Relaxed structures: Pnma LaScO3(100) on P4mm BaTiO3(110)

1 cell of LaScO3(100) on 2 of BaTiO3(110), with [001] along [1-10]; the film is strained by −0.1% and −0.9% in the plane and +0.5% along its normal. The learned potential PET-MAD placed the film on the substrate, for up to three pairs of terminations. DFT then relaxed up to 6 Å on each side of the interface, with the rest of the substrate held and the rest of the film rigid, and the same atoms of each slab alone.

The strained slab of Pnma LaScO3(100) alone (14 La, 42 O and 14 Sc atoms), relaxed in r2SCAN+rVV10:
70
Lattice="0 5.6231 0 -8.0758 0 0 0 0 33.6" pbc="T T F"
O -6.202 3.717 7.214
O -1.929 3.717 7.214
O -0.028 0.523 7.85
La -4.065 2.941 7.92
Sc -6.177 5.496 8.143
Sc -1.954 5.496 8.143
O -4.066 5.296 8.19
La -0.028 2.823 8.269
O -5.696 1.653 9.258
O -2.435 1.653 9.258
O -6.472 4.551 9.866
O -1.659 4.552 9.867
La -4.065 0.137 10.691
O -0.028 2.302 10.793
Sc -6.095 2.823 10.969
Sc -2.036 2.823 10.97
O -4.066 3.375 11.077
La -0.028 5.597 11.286
O -5.663 1.186 12.182
O -2.47 1.186 12.182
O -6.509 3.982 12.701
O -1.619 3.983 12.7
La -4.066 2.777 13.62
O -0.03 0.586 13.698
Sc -6.083 0.031 13.887
Sc -2.046 0.031 13.887
O -4.064 5.106 14.077
La -0.025 2.91 14.152
O -5.655 1.706 15.067
O -2.466 1.707 15.069
O -6.511 4.516 15.61
O -1.621 4.518 15.613
La -4.063 0.102 16.53
O -0.025 2.295 16.603
Sc -6.082 2.845 16.792
Sc -2.045 2.844 16.793
O -4.068 3.398 16.982
La -0.028 5.587 17.059
O -5.658 1.17 17.98
O -2.475 1.171 17.98
O -6.509 3.982 18.515
O -1.619 3.983 18.514
La -4.066 2.777 19.434
O -0.03 0.586 19.512
Sc -6.083 0.031 19.701
Sc -2.046 0.031 19.701
O -4.064 5.106 19.891
La -0.025 2.91 19.966
O -5.655 1.706 20.881
O -2.466 1.707 20.883
O -6.511 4.516 21.424
O -1.621 4.518 21.427
La -4.064 0.091 22.304
O -0.027 2.31 22.477
Sc -6.075 2.871 22.62
Sc -2.055 2.871 22.619
O -4.066 3.398 22.815
La -0.027 5.551 22.895
O -5.681 1.134 23.721
O -2.449 1.137 23.725
O -6.49 4.029 24.327
O -1.639 4.03 24.329
La -4.062 2.864 25.335
Sc -5.99 0.192 25.436
Sc -2.139 0.193 25.439
O -0.026 0.421 25.374
La -0.026 2.742 25.68
O -4.063 5.158 25.744
O -5.97 1.976 26.377
O -2.16 1.975 26.382
